Relaxed structures from a DFT study of Rh(cyclo[CCHCHCHCH]) adsorbed on Al/Rh-terminated RhAl(110)

They can include metastable forms and reference structures, such as a clean host or a free molecule. Learned potentials proposed many of the starting structures, and made any amorphous part.

A slab (Al32C5H4Rh33), relaxed in rev-vdW-DF2 with the first 32 atoms held:
74
Lattice="10.3569 0 0 -3.4523 9.7646 0 0 0 25" pbc="T T F"
Rh 0.863 1.221 6
Al 3.452 1.221 6
Rh 6.042 1.221 6
Al 8.631 1.221 6
Al 0 3.662 6
Rh 2.589 3.662 6
Al 5.178 3.662 6
Rh 7.768 3.662 6
Rh -0.863 6.103 6
Al 1.726 6.103 6
Rh 4.315 6.103 6
Al 6.905 6.103 6
Al -1.726 8.544 6
Rh 0.863 8.544 6
Al 3.452 8.544 6
Rh 6.042 8.544 6
Al 0 0 8.114
Rh 2.589 0 8.114
Al 5.178 0 8.114
Rh 7.768 0 8.114
Rh -0.863 2.441 8.114
Al 1.726 2.441 8.114
Rh 4.315 2.441 8.114
Al 6.905 2.441 8.114
Al -1.726 4.882 8.114
Rh 0.863 4.882 8.114
Al 3.452 4.882 8.114
Rh 6.042 4.882 8.114
Rh -2.589 7.324 8.114
Al 0 7.324 8.114
Rh 2.589 7.324 8.114
Al 5.179 7.324 8.114
Rh 0.838 1.226 10.181
Rh 6.04 1.228 10.202
Rh 7.789 3.631 10.215
Rh 2.583 3.667 10.18
Rh -0.867 6.104 10.178
Al 1.731 6.114 10.246
Rh 4.309 6.103 10.198
Al 6.897 6.098 10.243
Al -1.728 8.536 10.225
Rh 0.873 8.545 10.18
Rh 6.033 8.549 10.179
Al 3.474 1.228 10.252
Al 8.627 1.227 10.276
Al -0.011 3.671 10.28
Al 5.17 3.659 10.274
Al 3.455 8.552 10.254
Rh 0.845 4.964 12.243
Rh 7.757 7.337 12.244
Rh -0.867 9.719 12.216
Rh 7.772 0.022 12.271
Al 1.732 2.338 12.25
Rh 4.316 2.455 12.309
Rh 6.051 4.888 12.258
Rh 2.584 7.358 12.262
Al 5.169 0.025 12.432
Al 8.605 4.921 12.385
Al -0.013 7.329 12.418
Al 5.184 7.335 12.421
Al 6.882 9.752 12.379
Rh -0.826 2.511 12.466
Al 6.904 2.454 12.477
Al 3.496 4.942 12.485
Rh 2.257 3.616 14.178
C 0.199 2.697 14.316
H 1.373 0.782 14.728
H -0.376 4.804 14.95
C 1.162 1.816 15.004
C 0.251 3.93 15.103
C 1.765 2.486 16.099
C 1.205 3.805 16.156
H 2.502 2.067 16.78
H 1.446 4.573 16.888

A slab (Al32C5H4Rh33), relaxed in rev-vdW-DF2 with the first 32 atoms held:
74
Lattice="10.3569 0 0 -3.4523 9.7646 0 0 0 25" pbc="T T F"
Rh 0.863 1.221 6
Al 3.452 1.221 6
Rh 6.042 1.221 6
Al 8.631 1.221 6
Al 0 3.662 6
Rh 2.589 3.662 6
Al 5.178 3.662 6
Rh 7.768 3.662 6
Rh -0.863 6.103 6
Al 1.726 6.103 6
Rh 4.315 6.103 6
Al 6.905 6.103 6
Al -1.726 8.544 6
Rh 0.863 8.544 6
Al 3.452 8.544 6
Rh 6.042 8.544 6
Al 0 0 8.114
Rh 2.589 0 8.114
Al 5.178 0 8.114
Rh 7.768 0 8.114
Rh -0.863 2.441 8.114
Al 1.726 2.441 8.114
Rh 4.315 2.441 8.114
Al 6.905 2.441 8.114
Al -1.726 4.882 8.114
Rh 0.863 4.882 8.114
Al 3.452 4.882 8.114
Rh 6.042 4.882 8.114
Rh -2.589 7.324 8.114
Al 0 7.324 8.114
Rh 2.589 7.324 8.114
Al 5.179 7.324 8.114
Rh 0.865 1.226 10.19
Rh 6.021 1.235 10.192
Al -0.008 3.663 10.246
Rh 2.606 3.65 10.224
Rh 7.77 3.658 10.187
Rh -0.864 6.104 10.176
Al 1.722 6.111 10.246
Rh 4.311 6.099 10.189
Al 6.91 6.11 10.235
Al -1.731 8.537 10.236
Rh 0.868 8.544 10.187
Rh 6.037 8.548 10.178
Al 3.459 1.219 10.273
Al 8.629 1.223 10.255
Al 5.183 3.656 10.273
Al 3.45 8.545 10.255
Rh 6.075 4.907 12.236
Rh 7.764 7.326 12.247
Rh -0.875 9.726 12.237
Rh -0.869 2.457 12.269
Rh 0.823 4.911 12.252
Rh 2.573 7.324 12.269
Rh 4.323 9.76 12.252
Al 1.694 2.387 12.393
Rh 4.403 2.38 12.42
Al 6.931 2.434 12.44
Al 3.493 4.931 12.391
Al 5.189 7.335 12.428
Al 1.742 9.743 12.44
Al 6.898 9.751 12.428
Al -1.714 4.91 12.457
Al -0.022 7.303 12.457
Rh 2.095 4.014 14.282
C 3.881 2.753 14.375
H 2.395 1.116 14.896
H 4.928 4.703 14.887
C 2.813 2.094 15.136
C 4.147 3.984 15.131
C 2.421 2.912 16.23
C 3.247 4.083 16.226
H 1.628 2.691 16.941
H 3.191 4.907 16.934

A slab (Al32C5H4Rh33), relaxed in rev-vdW-DF2 with the first 32 atoms held:
74
Lattice="10.3569 0 0 -3.4523 9.7646 0 0 0 25" pbc="T T F"
Rh 0.863 1.221 6
Al 3.452 1.221 6
Rh 6.042 1.221 6
Al 8.631 1.221 6
Al 0 3.662 6
Rh 2.589 3.662 6
Al 5.178 3.662 6
Rh 7.768 3.662 6
Rh -0.863 6.103 6
Al 1.726 6.103 6
Rh 4.315 6.103 6
Al 6.905 6.103 6
Al -1.726 8.544 6
Rh 0.863 8.544 6
Al 3.452 8.544 6
Rh 6.042 8.544 6
Al 0 0 8.114
Rh 2.589 0 8.114
Al 5.178 0 8.114
Rh 7.768 0 8.114
Rh -0.863 2.441 8.114
Al 1.726 2.441 8.114
Rh 4.315 2.441 8.114
Al 6.905 2.441 8.114
Al -1.726 4.882 8.114
Rh 0.863 4.882 8.114
Al 3.452 4.882 8.114
Rh 6.042 4.882 8.114
Rh -2.589 7.324 8.114
Al 0 7.324 8.114
Rh 2.589 7.324 8.114
Al 5.179 7.324 8.114
Rh 0.837 1.234 10.209
Al 3.453 1.214 10.233
Rh 6.069 1.218 10.224
Rh 7.783 3.631 10.243
Rh 2.578 3.669 10.181
Al 5.175 3.663 10.241
Rh -0.853 6.1 10.17
Al 1.728 6.111 10.236
Rh 4.301 6.112 10.172
Al 6.907 6.103 10.214
Rh 0.873 8.541 10.171
Al 3.45 8.543 10.248
Rh 6.033 8.542 10.176
Al 8.631 1.228 10.303
Al 0.001 3.661 10.265
Al -1.709 8.548 10.254
Rh 4.277 2.449 12.224
Rh 0.864 4.93 12.248
Rh 6.026 4.945 12.217
Rh 7.777 7.277 12.232
Al 8.626 4.894 12.348
Rh 2.59 7.336 12.252
Al 6.898 9.616 12.339
Rh 4.378 9.742 12.34
Rh -0.813 9.763 12.265
Al 5.176 0.006 12.403
Rh -0.805 2.44 12.399
Al 1.76 2.506 12.41
Al 3.461 4.903 12.404
Al 5.168 7.332 12.439
Al 0.004 7.352 12.428
Al 6.728 2.552 12.576
Rh 0.898 1.028 14.119
C 7.878 2.008 14.067
C 8.088 0.623 14.489
C 8.966 2.784 14.603
H 7.255 0.007 14.845
H 8.928 3.866 14.757
C 9.346 0.593 15.261
C -0.54 1.931 15.424
H 6.16 9.52 15.91
H 0.08 2.301 16.246

A slab (Al32C5H4Rh33), relaxed in rev-vdW-DF2 with the first 32 atoms held:
74
Lattice="10.3569 0 0 -3.4523 9.7646 0 0 0 25" pbc="T T F"
Rh 0.863 1.221 6
Al 3.452 1.221 6
Rh 6.042 1.221 6
Al 8.631 1.221 6
Al 0 3.662 6
Rh 2.589 3.662 6
Al 5.178 3.662 6
Rh 7.768 3.662 6
Rh -0.863 6.103 6
Al 1.726 6.103 6
Rh 4.315 6.103 6
Al 6.905 6.103 6
Al -1.726 8.544 6
Rh 0.863 8.544 6
Al 3.452 8.544 6
Rh 6.042 8.544 6
Al 0 0 8.114
Rh 2.589 0 8.114
Al 5.178 0 8.114
Rh 7.768 0 8.114
Rh -0.863 2.441 8.114
Al 1.726 2.441 8.114
Rh 4.315 2.441 8.114
Al 6.905 2.441 8.114
Al -1.726 4.882 8.114
Rh 0.863 4.882 8.114
Al 3.452 4.882 8.114
Rh 6.042 4.882 8.114
Rh -2.589 7.324 8.114
Al 0 7.324 8.114
Rh 2.589 7.324 8.114
Al 5.179 7.324 8.114
Rh 0.863 1.225 10.188
Rh 6.026 1.232 10.224
Al 8.641 1.22 10.245
Rh 2.61 3.647 10.193
Rh 7.767 3.657 10.189
Rh -0.857 6.099 10.178
Rh 4.311 6.103 10.187
Al 6.91 6.111 10.235
Al -1.73 8.538 10.236
Rh 0.868 8.548 10.19
Al 3.457 8.536 10.245
Rh 6.043 8.543 10.175
Al 3.45 1.227 10.275
Al 0.003 3.659 10.255
Al 5.172 3.664 10.273
Al 1.73 6.102 10.255
Rh 6.055 4.923 12.236
Rh -2.584 7.322 12.247
Rh -0.893 9.741 12.239
Rh -0.855 2.425 12.27
Rh 0.858 4.887 12.252
Rh 2.607 7.324 12.269
Rh 4.359 9.735 12.25
Al 1.704 2.448 12.442
Rh 4.233 2.505 12.423
Al 6.939 2.497 12.387
Al -1.717 4.896 12.428
Al 3.438 4.905 12.44
Al -0.008 7.313 12.428
Al 1.69 9.718 12.398
Al 5.202 7.344 12.457
Al 6.895 9.737 12.457
Rh 6.555 0.881 14.282
C 4.772 2.144 14.378
H 3.729 0.198 14.916
H 6.264 3.784 14.873
C 4.512 0.92 15.148
C 5.847 2.809 15.125
C 5.42 0.83 16.236
C 6.248 2 16.222
H 7.048 2.226 16.924
H 5.482 0.013 16.952

A slab (Al32C5H4Rh33), relaxed in rev-vdW-DF2 with the first 32 atoms held:
74
Lattice="10.3569 0 0 -3.4523 9.7646 0 0 0 25" pbc="T T F"
Rh 0.863 1.221 6
Al 3.452 1.221 6
Rh 6.042 1.221 6
Al 8.631 1.221 6
Al 0 3.662 6
Rh 2.589 3.662 6
Al 5.178 3.662 6
Rh 7.768 3.662 6
Rh -0.863 6.103 6
Al 1.726 6.103 6
Rh 4.315 6.103 6
Al 6.905 6.103 6
Al -1.726 8.544 6
Rh 0.863 8.544 6
Al 3.452 8.544 6
Rh 6.042 8.544 6
Al 0 0 8.114
Rh 2.589 0 8.114
Al 5.178 0 8.114
Rh 7.768 0 8.114
Rh -0.863 2.441 8.114
Al 1.726 2.441 8.114
Rh 4.315 2.441 8.114
Al 6.905 2.441 8.114
Al -1.726 4.882 8.114
Rh 0.863 4.882 8.114
Al 3.452 4.882 8.114
Rh 6.042 4.882 8.114
Rh -2.589 7.324 8.114
Al 0 7.324 8.114
Rh 2.589 7.324 8.114
Al 5.179 7.324 8.114
Rh 0.844 1.238 10.202
Rh 6.048 1.214 10.181
Rh 7.788 3.643 10.202
Rh 2.579 3.691 10.186
Al 5.183 3.661 10.234
Rh -0.837 6.098 10.192
Rh 4.306 6.108 10.181
Al 6.9 6.106 10.241
Rh 0.859 8.54 10.184
Al 3.443 8.538 10.247
Rh 6.035 8.547 10.193
Al 3.458 1.204 10.257
Al 8.629 1.21 10.27
Al -0.003 3.665 10.287
Al 1.724 6.113 10.252
Al -1.73 8.547 10.252
Rh 4.36 2.453 12.242
Rh 6.02 4.877 12.241
Al 1.851 2.499 12.279
Al 8.56 4.927 12.348
Rh 2.569 7.304 12.258
Rh 7.758 7.315 12.25
Rh -0.862 9.723 12.285
Rh 4.272 9.751 12.259
Al 6.912 2.444 12.425
Rh -0.849 2.461 12.399
Rh 0.781 4.853 12.425
Al 3.45 4.896 12.428
Al 5.159 7.302 12.427
Al 6.826 9.694 12.441
Al 1.693 9.757 12.43
Al -0.013 7.321 12.467
Rh 1.185 1.214 14.15
C 0.531 3.8 14.166
C -0.762 3.166 14.494
H 8.706 3.789 14.671
C 1.506 3.2 15.078
H 2.541 3.528 15.165
C -0.47 2.107 15.482
H 9.124 1.481 15.946
C 0.851 2.289 15.978
H 1.287 1.828 16.863
